Relaxed structures: amorphous SiO2/HfO2 with an oxide layer of 75% Ge and 25% Tc

Each slab has the added oxide between SiO2 below and HfO2 above. Learned potentials melted, quenched and relaxed it. DFT then relaxed only its middle, for up to 12 steps.

A slab (Ge6Hf24O115Si24Tc2), relaxed in r2SCAN:
171
Lattice="10.5 0 0 0 10.5 0 0 0 30" pbc="T T F"
O 3.506 0.895 5.165
O 6.03 0.002 5.292
O 0.724 1.404 5.315
O 8.492 1.073 5.393
O 3.828 8.836 5.604
Si 4.524 10.298 5.828
Si 2.151 1.126 6.048
Si 7.138 0.727 6.238
Si 9.848 1.529 6.173
O 7.426 4.479 6.221
O 1.508 7.546 6.165
O 4.62 3.964 6.277
O 1.972 4.996 6.374
O 9.909 5.659 6.455
O 9.697 3.078 6.579
Si 2.565 8.672 6.648
O 6.497 2.115 6.809
Si 0.924 6.165 6.84
O 1.912 10.171 6.77
O 2.488 2.455 6.944
Si 6.124 3.7 6.88
Si 3.104 3.962 6.944
Si 8.919 4.444 6.927
O 7.571 10.186 7.421
O 4.598 0.019 7.466
O 9.974 0.565 7.486
O 3.237 8.404 8.123
Si 8.942 10.105 8.304
O 6.092 4.233 8.424
O 3.309 4.565 8.41
O 0.801 6.593 8.409
O 8.658 4.427 8.546
O 9.435 8.549 8.538
O 7.349 6.644 8.834
Si 4.135 9.627 8.751
Si 7.296 5.029 9.163
Si 8.564 7.494 9.504
O 8.676 0.28 9.735
O 5.512 9.703 9.699
O 3.073 10.154 9.913
Si 3.006 4.631 10.011
Si 0.628 6.474 10
O 9.527 6.376 10.184
O 1.518 5.188 10.409
O 4.076 5.66 10.611
O 7.286 4.747 10.724
O 7.985 8.402 10.696
O 5.362 1.706 10.797
O 3.246 3.229 10.808
O 0.937 7.822 10.87
Si 5.666 0.134 11.068
Si 8.417 9.915 11.077
O 3.697 7.994 11.308
Si 3.231 9.527 11.426
Si 4.488 2.713 11.719
O 7.116 0.031 11.79
Si 4.308 6.639 11.878
O 9.816 9.875 11.861
Si 6.568 5.014 12.127
Si 0.543 8.839 12.089
O 4.527 10.19 12.128
O 5.902 6.505 12.168
O 5.378 3.933 12.254
O 1.884 9.72 12.284
O 4.045 2.016 13.152
O 7.613 4.748 13.305
O 3.578 6.283 13.268
O 0.107 8.012 13.4
O 8.188 7.207 14.313
O 1.456 5.761 14.591
Si 9.55 8.031 14.618
O 3.825 4.065 14.712
Si 2.874 6.552 14.69
O 6.201 2.593 14.754
Ge 7.922 5.535 14.817
Tc 4.524 2.568 14.884
O 2.776 8.167 14.936
O 9.092 9.586 14.928
O 6.26 10.009 15.336
O 9.403 4.786 15.384
O 3.655 1.29 15.794
O 6.574 5.454 15.916
Ge 0.271 5.72 15.875
O 10.204 7.39 15.943
O 3.596 6.027 16.082
Tc 7.73 9.894 16.145
Ge 2.903 8.745 16.603
O 1.846 10.141 16.767
O 4.919 3.249 16.936
O 8.036 0.812 16.957
Ge 2.498 1.195 17.2
Ge 6.391 4.2 17.161
O 7.79 8.55 17.207
O 1.347 2.424 17.315
O 1.108 5.107 17.298
O 4.453 8.746 17.312
O 7.901 3.45 17.398
O 1.813 7.599 17.497
Ge 2.656 5.94 17.561
O 3.448 1.29 18.668
O 6.026 4.567 18.905
O 3.647 6.459 18.872
O 9.771 1.888 19.088
O 2.819 4.14 19.053
O 6.435 7.148 19.121
O 9.763 7.15 19.095
O 9.824 9.661 19.103
O 6.36 1.994 19.212
Hf 0.905 3.163 19.187
O 9.812 4.401 19.183
O 6.4 9.67 19.204
Hf 4.766 8.344 19.347
Hf 0.918 8.4 19.338
O 2.81 9.238 19.347
Hf 4.601 2.963 19.353
Hf 8.161 3.024 19.392
Hf 8.089 8.325 19.493
O 1.298 1.583 20.469
O 1.288 6.815 20.53
Hf 2.905 0.307 20.64
Hf 9.873 0.506 20.619
Hf 6.333 5.783 20.641
Hf 9.873 5.76 20.625
Hf 6.357 0.532 20.675
Hf 2.962 5.576 20.668
O 4.499 1.618 20.886
O 8.132 1.576 20.934
O 4.634 4.273 21.036
O 7.992 4.336 21.007
O 4.609 6.891 20.972
O 8.108 6.862 20.957
O 1.126 4.331 21.064
O 1.023 9.583 21.098
O 4.66 9.592 21.082
O 8.154 9.574 21.109
O 6.357 5.464 22.749
O 2.861 0.213 22.761
O 6.365 0.214 22.762
O 9.866 0.216 22.756
O 2.853 5.465 22.753
O 9.867 5.464 22.753
O 6.362 8.188 22.945
O 9.861 8.19 22.948
O 2.864 2.937 22.953
O 6.368 2.939 22.95
O 9.867 2.938 22.955
O 2.86 8.189 22.954
Hf 1.115 4.055 23.241
Hf 4.614 4.054 23.235
Hf 8.118 4.053 23.237
Hf 1.11 9.306 23.241
Hf 4.612 9.306 23.244
Hf 8.113 9.306 23.241
Hf 2.866 1.468 24.344
Hf 6.367 1.471 24.344
Hf 9.867 1.467 24.345
Hf 2.858 6.716 24.338
Hf 6.359 6.718 24.333
Hf 9.86 6.72 24.338
O 1.113 0.175 24.716
O 4.615 0.176 24.717
O 8.12 0.175 24.714
O 1.111 5.426 24.715
O 4.607 5.425 24.703
O 8.111 5.428 24.704
O 1.117 2.618 24.771
O 4.618 2.618 24.764
O 8.116 2.619 24.771
O 1.107 7.868 24.768
O 4.612 7.865 24.766
O 8.108 7.868 24.765

A slab (Ge6Hf24O115Si24Tc2), relaxed in r2SCAN:
171
Lattice="10.5 0 0 0 10.5 0 0 0 30" pbc="T T F"
O 4.682 3.587 5.267
O 5.248 6.187 5.344
O 3.889 1.062 5.351
O 7.399 4.626 5.379
O 4.439 8.883 5.441
O 2.062 2.992 5.704
O 0.279 1.008 5.784
Si 5.783 4.693 5.762
Si 3.622 2.554 5.99
O 9.86 3.636 5.955
O 8.658 9.953 6.04
O 9.553 6.292 6.113
Si 5.192 7.603 6.139
Si 4.602 10.347 6.148
O 6.201 0.14 6.316
Si 0.587 2.57 6.276
Si 8.778 4.847 6.279
O 6.732 8.081 6.416
O 0.325 8.695 6.551
Si 10.162 10.208 6.581
Si 7.301 9.563 6.819
Si 10.303 7.266 7.204
O 5.727 4.439 7.355
O 4.367 7.405 7.509
O 3.867 2.398 7.61
O 4.069 10.345 7.694
O 8.222 4.952 7.826
O 1.017 6.368 7.82
O 0.714 2.523 7.891
O 10.142 0.188 8.135
O 9.318 7.638 8.449
O 7.586 9.566 8.421
Si 6.739 4.906 8.512
Si 4.22 1.172 8.636
Si 10.347 1.604 8.902
Si 4.479 6.776 8.983
O 3.241 5.715 9.128
O 5.981 6.192 9.122
O 8.943 2.351 9.207
O 5.687 1.345 9.341
Si 1.64 5.961 9.264
Si 8.494 8.644 9.413
O 6.859 3.905 9.741
O 3.194 1.01 9.873
O 0.959 4.656 9.99
O 4.288 7.871 10.136
O 0.598 1.412 10.29
O 1.344 7.212 10.264
Si 8.14 3.164 10.356
O 9.483 9.479 10.414
O 7.524 7.877 10.475
Si 6.147 1.185 10.915
O 9.073 4.287 11.073
O 6.513 10.148 11.158
O 7.442 2.071 11.33
Si 0.159 4.476 11.41
Si 3.469 0.767 11.465
Si 4.111 8.194 11.707
O 4.845 1.551 11.819
Si 6.957 8.726 11.757
O 3.616 9.707 11.791
Si 0.704 1.561 11.886
Si 1.316 7.195 11.889
Si 9.711 9.458 12.032
O 2.221 1.276 12.332
O 0.47 3.123 12.261
O 0.585 5.776 12.31
O 2.891 7.299 12.367
O 5.609 8.027 12.379
O 0.429 8.445 12.401
O 10.163 0.462 12.508
O 8.287 8.977 12.7
O 6.31 0.213 14.559
O 3.464 10.188 14.58
O 0.822 1.502 14.979
O 10.228 7.17 15.107
O 9.24 10.069 15.528
Ge 7.56 0.291 15.609
O 8.591 1.88 15.75
O 1.521 4.729 15.853
Ge 0.053 5.703 15.94
Tc 10.222 1.259 16.199
O 9.24 4.559 16.209
Tc 3.535 9.678 16.161
O 2.148 8.736 16.446
O 4.992 8.727 16.479
Hf 9.901 8.413 16.753
O 8.027 7.837 16.87
O 6.636 4.446 17.011
O 3.733 3.517 17.069
O 3.556 0.551 17.23
Ge 2.591 4.858 17.227
O 0.283 10.401 17.324
O 7.255 0.012 17.374
O 0.311 6.585 17.448
O 0.116 2.34 17.512
O 3.663 6.167 17.505
Ge 8.283 4.323 17.635
Ge 5.275 3.752 17.857
Hf 6.559 8.596 17.868
O 5.507 2.123 18.459
O 8.243 2.896 18.683
O 9.851 8.384 18.836
O 1.843 4.847 18.919
O 8.963 5.258 19.028
O 5.233 7.632 19.091
O 5.484 10.25 19.167
Hf 0.491 0.997 19.305
Hf 7.146 1.104 19.339
O 2.143 2.231 19.346
O 2.125 10.231 19.265
O 9.017 0.406 19.399
Hf 3.794 1.07 19.417
O 5.204 4.68 19.378
O 1.995 7.392 19.415
Hf 0.176 6.559 19.486
Hf 3.759 6.404 19.55
O 7.384 8.396 19.787
O 10.479 2.652 20.519
Hf 8.827 3.867 20.62
Hf 9.052 9.206 20.603
Hf 1.918 3.745 20.665
Hf 5.475 8.967 20.732
O 7.004 2.561 20.821
O 4.141 2.681 20.761
Hf 1.975 8.899 20.769
Ge 5.629 3.741 20.951
O 0.167 5.11 21.073
O 0.1 7.857 21.096
O 3.77 7.876 21.085
O 0.329 10.425 21.105
O 3.809 10.422 21.139
O 7.061 4.998 21.209
O 3.419 5.167 21.172
O 7.155 10.414 21.173
O 1.922 3.981 22.804
O 5.421 3.98 22.804
O 8.916 3.982 22.807
O 1.932 9.231 22.801
O 5.433 9.23 22.805
O 8.927 9.232 22.801
O 1.925 1.26 22.994
O 5.426 1.259 23.001
O 8.925 1.263 22.998
O 1.926 6.509 22.998
O 5.428 6.51 23
O 8.927 6.51 22.999
Hf 0.175 0.147 23.28
Hf 3.675 0.146 23.284
Hf 7.176 0.146 23.287
Hf 0.175 5.396 23.287
Hf 3.676 5.396 23.285
Hf 7.175 5.395 23.288
Hf 1.922 2.731 24.387
Hf 5.422 2.734 24.39
Hf 8.922 2.732 24.391
Hf 1.929 7.984 24.386
Hf 5.43 7.983 24.391
Hf 8.929 7.983 24.388
O 0.174 1.585 24.811
O 3.67 1.588 24.81
O 7.174 1.585 24.815
O 0.168 4.028 24.761
O 3.671 4.031 24.762
O 7.165 4.028 24.765
O 0.179 6.837 24.814
O 3.678 6.84 24.81
O 7.18 6.836 24.816
O 0.178 9.279 24.753
O 3.68 9.282 24.762
O 7.181 9.279 24.764

A slab (Ge6Hf24O115Si24Tc2), relaxed in r2SCAN:
171
Lattice="10.5 0 0 0 10.5 0 0 0 30" pbc="T T F"
O 6.951 3.549 5.225
O 6.337 0.711 5.294
O 4.456 2.57 5.595
O 8.089 6.135 5.55
O 9.718 8.455 5.607
Si 6.037 2.273 5.736
O 7.079 8.586 5.777
O 1.895 8.942 5.759
O 0.237 0.528 5.902
Si 8.378 7.651 6.142
O 2.039 2.406 6.232
Si 7.242 4.876 6.197
Si 0.393 9.435 6.2
Si 6.135 9.835 6.216
O 3.613 6.975 6.286
O 4.548 9.423 6.266
O 5.799 5.492 6.59
Si 3.227 8.515 6.614
O 9.952 2.892 6.723
Si 0.662 1.818 6.808
Si 3.451 2.865 6.851
O 3.433 4.455 7.133
Si 4.321 5.8 7.157
O 6.229 2.314 7.334
O 8.01 4.345 7.542
O 8.595 7.397 7.73
O 6.647 10.227 7.713
O 0.296 9.447 7.814
Si 8.977 3.139 8.005
O 2.76 8.645 8.188
Si 6.831 1.205 8.334
O 3.767 2.085 8.268
O 0.946 1.65 8.418
O 8.358 1.677 8.436
O 4.397 6.359 8.653
Si 1.286 8.733 8.875
O 0.512 7.299 9.052
Si 9.357 7.343 9.17
O 9.829 3.4 9.382
O 6.003 1.306 9.686
Si 4.468 1.855 9.734
Si 0.627 2.477 9.772
O 9.015 5.987 9.994
O 1.782 3.562 10.096
Si 3.939 6.793 10.158
O 8.869 8.573 10.155
O 1.276 9.586 10.173
O 2.455 6.167 10.375
O 3.705 0.628 10.465
O 4.648 3.26 10.517
O 3.856 8.362 10.63
O 0.567 1.438 11.041
Si 1.898 4.833 11.1
O 4.957 5.926 11.092
Si 3.711 9.809 11.438
Si 9.434 5.73 11.547
Si 0.911 10.403 11.499
Si 4.648 4.422 11.648
O 0.431 5.108 11.725
Si 8.941 8.667 11.801
O 3.091 4.427 12.148
O 8.345 4.721 12.178
O 10.095 9.762 12.196
O 9.402 7.181 12.297
O 2.314 10.092 12.3
O 4.967 9.8 12.431
O 7.528 9.06 12.48
O 5.769 4.171 12.779
Si 6.304 9.732 13.334
Si 7.247 4.544 13.352
O 6.702 0.788 13.61
O 7.209 5.926 14.209
O 7.702 3.322 14.305
O 1.921 4.993 14.252
O 3.237 2.636 14.531
O 5.976 9.001 14.735
O 0.352 2.759 14.825
Ge 7.342 1.731 14.891
Tc 1.931 3.542 15.065
O 8.854 0.971 15.382
O 9.002 7.797 15.607
Ge 7.839 6.472 15.754
O 1.345 8.85 15.764
Ge 10.211 1.611 16.275
O 6.26 2.025 16.253
O 0.416 6.062 16.269
O 1.372 1.015 16.369
Ge 0.107 7.765 16.351
O 3.9 10.3 16.441
O 8.238 4.898 16.54
Hf 5.248 8.528 16.533
O 6.524 7.03 16.715
O 2.064 3.997 16.766
Ge 2.192 10.014 16.816
O 4.818 4.526 16.92
O 3.701 7.336 16.914
O 9.872 2.942 17.351
Hf 6.572 3.972 17.368
Hf 10.227 4.856 17.717
Hf 3.307 5.593 17.662
O 9.766 0.418 17.811
Hf 5.051 1.03 17.868
O 0.138 8.31 18.044
O 5.84 9.64 18.123
O 3.475 2.099 18.384
O 8.903 6.302 18.465
O 2.337 9.64 18.521
O 6.47 2.394 18.641
O 1.438 5.612 18.637
O 6.685 5.059 19.107
Ge 9.45 7.86 19.212
O 8.081 8.856 19.27
Tc 10.082 0.953 19.446
O 1.024 1.875 19.518
O 3.941 5.688 19.505
O 10 4.418 19.856
O 4.95 0.804 19.989
O 8.745 1.854 20.027
O 4.532 8.389 20.236
Hf 3.159 2.065 20.316
Hf 8.373 5.478 20.345
Hf 2.72 8.963 20.337
Hf 6.398 9.004 20.332
O 10.331 10.046 20.35
Hf 6.52 1.989 20.629
Hf 1.152 5.448 20.612
Hf 5.387 5.199 20.683
O 9.892 6.955 20.687
O 4.814 3.31 20.77
O 7.001 6.991 21.001
O 2.523 0.281 21.116
O 2.176 3.777 21.069
O 2.081 7.2 21.077
O 7.19 0.155 21.152
O 7.329 3.885 21.169
O 0.757 1.955 22.75
O 6.005 1.955 22.757
O 0.757 5.456 22.752
O 6.006 5.455 22.758
O 0.757 8.954 22.753
O 6.007 8.954 22.757
O 3.285 8.95 22.949
O 3.284 1.95 22.953
O 8.532 1.95 22.953
O 3.284 5.45 22.951
O 8.533 5.451 22.952
O 8.534 8.949 22.953
Hf 2.172 0.2 23.236
Hf 7.421 0.199 23.242
Hf 2.171 3.7 23.235
Hf 7.42 3.7 23.241
Hf 2.171 7.2 23.235
Hf 7.42 7.2 23.241
Hf 4.757 1.949 24.342
Hf 10.009 1.949 24.336
Hf 4.756 5.449 24.341
Hf 10.008 5.45 24.337
Hf 4.756 8.948 24.34
Hf 10.009 8.948 24.339
O 0.804 0.204 24.709
O 6.052 0.202 24.714
O 0.804 3.701 24.708
O 6.052 3.702 24.715
O 0.804 7.203 24.71
O 6.052 7.203 24.715
O 3.612 0.2 24.764
O 8.864 0.199 24.765
O 3.611 3.701 24.763
O 8.864 3.7 24.763
O 3.611 7.2 24.762
O 8.863 7.199 24.766

A slab (Ge6Hf24O115Si24Tc2), relaxed in r2SCAN:
171
Lattice="10.5 0 0 0 10.5 0 0 0 30" pbc="T T F"
O 7.549 8.555 5.201
O 10.416 8.448 5.338
O 9.002 6.321 5.382
O 5.518 10.246 5.545
O 6.22 2.295 5.733
Si 8.935 7.883 5.742
O 3.552 1.296 5.843
O 8.865 1.651 5.926
O 2.024 6.709 5.995
O 2.268 9.375 5.954
O 0.997 1.225 6.071
O 0.493 4.634 6.141
Si 5.123 1.172 6.223
O 8.237 4.099 6.192
Si 1.264 8.144 6.242
Si 6.49 9.203 6.28
Si 7.66 2.62 6.445
Si 9.44 5.14 6.411
Si 2.34 0.419 6.477
Si 10.136 1.412 6.896
Si 1.809 5.321 6.861
O 5.609 8.139 7.135
O 3.163 4.462 7.163
O 7.305 10.165 7.328
O 8.773 8.165 7.351
O 9.89 0.076 7.774
O 0.75 8.021 7.791
O 5.156 1.197 7.861
O 10.246 2.674 7.924
O 9.471 5.821 7.888
O 7.465 2.416 8.049
O 2.434 0.303 8.086
Si 8.641 9.618 8.053
O 1.423 5.681 8.414
O 5.323 3.706 8.561
Si 4.047 4.688 8.555
O 4.529 6.225 8.567
Si 0.167 6.698 8.587
Si 5.025 7.752 8.611
Si 6.013 2.256 8.758
O 3.753 8.69 9.028
Si 2.894 10.012 9.411
Si 10.263 2.777 9.605
O 8.371 9.445 9.62
O 6.256 7.805 9.652
O 1.347 2.768 9.906
O 3.346 4.425 9.97
O 9.655 4.178 10.226
O 10.352 6.751 10.169
O 6.231 1.848 10.253
O 1.686 9.403 10.319
O 3.611 0.627 10.363
O 9.623 1.589 10.541
Si 7.227 8.728 10.533
Si 2.232 3.721 10.863
Si 10.318 5.386 11.122
O 6.265 9.842 11.196
Si 6.263 0.912 11.549
O 1.289 4.852 11.549
O 8.02 7.863 11.632
Si 3.428 1.229 11.881
Si 9.245 1.004 12.029
O 2.915 2.76 11.959
Ge 2.015 9.15 12.027
O 9.618 9.951 12.189
O 7.653 1.233 12.283
O 4.965 1.285 12.425
O 9.559 5.969 12.438
Ge 9.549 8.19 12.45
O 3.619 8.453 12.365
O 0.806 8.016 12.553
O 2.335 0.291 12.651
O 9.948 1.771 13.29
Ge 4.153 8.787 14.009
O 9.213 4.055 14.076
O 9.102 7.651 14.116
O 7.166 5.725 14.4
Tc 8.822 5.842 14.386
O 4.788 10.324 14.518
Si 9.243 2.485 14.569
O 5.287 7.583 14.652
O 7.813 1.855 14.912
O 2.592 8.596 14.851
Hf 6.336 0.675 15.526
O 4.925 2.451 15.63
O 6.943 9.332 15.726
O 10.147 2.416 15.943
O 9.322 5.823 15.99
Si 5.88 8.158 16.083
O 3.982 4.942 16.467
Ge 2.795 8.856 16.557
Tc 4.862 3.577 16.935
O 4.499 8.646 16.875
O 1.244 4.335 16.965
O 2.208 10.408 17.095
O 6.644 7.242 17.165
O 1.782 7.513 17.298
O 6.482 4.005 17.38
O 6.561 0.902 17.453
Ge 10.475 3.174 17.463
Ge 1.727 5.77 17.782
O 4.058 2.86 18.282
O 9.221 3.595 18.623
O 0.721 2.093 18.683
Hf 1.877 0.393 18.991
O 2.958 6.046 19.002
O 0.429 6.121 18.979
Hf 6.733 7.536 19.127
O 5.651 9.327 19.117
O 5.651 5.743 19.205
O 3.007 9.172 19.215
O 0.495 9.399 19.185
Hf 6.908 0.43 19.314
Hf 7.125 4.296 19.526
O 6.331 2.415 19.582
O 8.109 9.037 19.645
O 8.162 6.182 19.67
Hf 1.736 7.713 19.661
O 8.696 0.935 20.211
O 3.372 0.874 20.278
Hf 9.979 2.518 20.52
Hf 4.57 2.467 20.658
O 3.369 3.997 20.749
Hf 9.821 5.668 20.655
Hf 4.26 5.751 20.68
Hf 4.415 9.326 20.674
Hf 9.697 9.646 20.651
O 8.559 3.979 20.945
O 5.774 0.484 21.127
O 0.596 0.724 21.06
O 0.593 4.138 21.087
O 3.128 7.538 21.09
O 0.21 7.637 21.096
O 5.736 7.646 21.061
O 5.853 4.257 21.181
O 4.618 2.39 22.769
O 9.87 2.393 22.759
O 4.619 5.887 22.768
O 9.87 5.886 22.759
O 4.623 9.387 22.767
O 9.874 9.385 22.759
O 1.898 2.381 22.961
O 7.145 2.386 22.964
O 1.898 5.881 22.963
O 7.147 5.884 22.964
O 1.9 9.382 22.958
O 7.148 9.384 22.96
Hf 0.788 0.631 23.243
Hf 0.784 4.132 23.246
Hf 0.787 7.631 23.244
Hf 6.035 0.634 23.253
Hf 6.033 4.135 23.254
Hf 6.036 7.635 23.252
Hf 8.623 2.385 24.346
Hf 8.624 5.883 24.348
Hf 8.624 9.383 24.344
Hf 3.368 2.381 24.353
Hf 3.37 5.881 24.353
Hf 3.37 9.381 24.35
O 4.666 0.634 24.724
O 9.918 0.637 24.713
O 4.663 4.135 24.727
O 9.916 4.137 24.72
O 4.665 7.633 24.724
O 9.918 7.633 24.715
O 2.223 0.629 24.774
O 7.478 0.634 24.774
O 2.222 4.129 24.776
O 7.476 4.134 24.777
O 2.223 7.633 24.774
O 7.477 7.636 24.775

A slab (Ge6Hf24O115Si24Tc2), relaxed in r2SCAN:
171
Lattice="10.5 0 0 0 10.5 0 0 0 30" pbc="T T F"
O 5.884 4.93 5.277
O 6.747 2.186 5.363
O 7.482 9.965 5.43
O 4.007 6.961 5.562
O 6.456 7.503 5.575
O 4.28 2.982 5.726
O 2.395 1.121 5.845
O 2.08 8.963 5.77
Si 5.82 3.424 5.933
O 1.711 3.65 5.929
O 1.597 6.34 5.899
Si 5.43 6.338 6.005
Si 7.099 0.85 6.23
Si 7.484 8.54 6.241
O 9.919 5.189 6.349
Si 2.645 7.499 6.251
O 8.898 7.745 6.288
Si 2.865 2.581 6.366
Si 1.023 4.974 6.541
Si 1.762 10.338 6.6
O 0.201 0.15 6.93
O 5.765 0.5 7.13
O 8.332 1.097 7.25
Si 9.241 6.435 7.178
O 6.34 3.605 7.474
O 5.428 6.012 7.62
O 7.07 8.876 7.789
O 7.943 5.783 7.87
O 2.886 7.628 7.856
O 3.097 2.569 7.966
O 2.472 10.2 8.044
Si 9.657 0.679 8.06
O 1.308 4.886 8.143
Si 6.574 5.019 8.257
O 10.321 6.966 8.299
Si 6.027 9.979 8.38
Si 3.154 8.936 8.778
O 10.076 2.051 8.854
O 4.735 9.194 8.908
Si 0.2 5.547 9.179
O 9.427 4.502 9.373
O 10.092 10.315 9.447
O 6.823 0.295 9.502
Si 3.192 2.337 9.59
O 4.766 1.886 9.78
O 6.762 4.939 9.852
O 1.928 1.359 10.046
Si 0.293 1.213 10.063
Si 6.297 1.57 10.328
O 2.606 8.69 10.264
O 7.519 2.676 10.356
Si 8.149 4.196 10.361
O 2.969 3.548 10.696
O 0.591 5.812 10.737
O 5.966 7.707 11.106
O 4.301 5.589 11.397
O 10.161 1.683 11.475
O 8.733 4.849 11.748
O 6.146 0.987 11.824
Si 2.554 8.859 11.856
Si 3.742 4.157 12.005
Si 10.274 5.34 12.101
O 5.065 3.28 12.219
O 0.961 8.858 12.214
Tc 5.03 7.007 12.305
O 3.466 10.091 12.386
O 3.291 7.611 12.658
O 0.502 4.047 12.772
O 8.716 8.637 12.926
Si 5.808 2.079 12.961
Ge 0.268 2.336 12.975
O 10.351 6.626 13.103
Si 10.282 8.257 13.191
O 1.521 1.166 13.344
O 7.206 2.727 13.435
O 3.099 4.375 13.47
O 5.892 6.257 13.521
O 5.684 8.913 13.468
Ge 4.415 10.127 13.938
O 4.959 1.284 14.082
Ge 7.407 8.945 14.1
O 9.784 2.034 14.377
O 7.65 0.104 14.528
Ge 1.366 0.013 14.645
Ge 8.094 1.805 14.591
O 0.222 9.097 14.579
O 3.011 9.948 15.012
Si 3.191 4.136 15.151
O 7.467 7.816 15.367
O 2.49 2.721 15.478
O 4.703 4.172 15.694
O 2.428 5.414 15.898
O 7.447 2.195 16.106
O 7.284 4.948 16.114
O 5.352 9.815 16.153
O 0.954 0.404 16.288
O 9.959 7.353 16.481
O 10.066 4.514 16.83
O 4.704 6.813 16.807
Hf 6.726 6.656 16.851
Hf 2.942 1.411 16.994
O 4.861 1.865 17.037
Hf 6.14 3.592 17.032
Hf 10.212 9.395 17.037
Hf 6.651 0.542 17.199
O 8.489 10.149 17.227
Ge 3.116 6.131 17.372
Tc 9.917 5.981 17.624
O 2.661 7.832 17.695
Hf 4.519 8.83 17.719
O 8.283 6.489 18.234
O 3.058 10.231 18.179
O 6.386 8.072 18.329
O 7.008 2.242 18.449
O 2.028 2.29 18.42
O 0.92 6.442 18.374
O 6.28 5.01 18.516
O 2.937 5.132 18.788
O 0.377 9.154 18.781
O 5.792 10.405 18.867
O 9.741 5.127 19.604
Hf 2.176 8.885 19.71
O 4.259 8.521 19.844
Hf 7.644 5.3 19.973
O 4.501 2.145 20.054
Hf 2.631 1.898 20.217
Hf 1.304 5.344 20.178
Hf 6.373 1.768 20.274
Hf 6.198 8.803 20.275
O 2.173 0.037 20.805
O 7.306 3.533 20.831
O 1.89 7.128 20.777
O 7.24 7.075 20.789
O 7.183 0.004 20.884
O 1.991 3.639 20.893
O 0.709 1.833 22.487
O 5.96 1.831 22.489
O 0.705 5.321 22.497
O 5.956 5.32 22.491
O 0.707 8.819 22.486
O 5.958 8.821 22.484
O 3.233 1.824 22.677
O 8.483 1.827 22.685
O 3.23 5.32 22.691
O 8.481 5.324 22.694
O 3.229 8.817 22.675
O 8.481 8.825 22.682
Hf 2.118 0.071 22.964
Hf 7.368 0.075 22.972
Hf 2.114 3.571 22.977
Hf 7.365 3.575 22.979
Hf 2.113 7.068 22.976
Hf 7.365 7.073 22.973
Hf 4.699 1.82 24.068
Hf 9.953 1.825 24.071
Hf 4.701 5.318 24.073
Hf 9.949 5.323 24.08
Hf 4.698 8.818 24.063
Hf 9.949 8.824 24.069
O 0.741 0.075 24.431
O 5.989 0.072 24.436
O 5.989 3.572 24.448
O 0.74 7.075 24.448
O 5.989 7.072 24.44
O 3.551 0.068 24.489
O 8.802 0.074 24.5
O 0.741 3.57 24.45
O 3.55 3.566 24.503
O 8.802 3.573 24.507
O 3.551 7.073 24.499
O 8.8 7.079 24.502
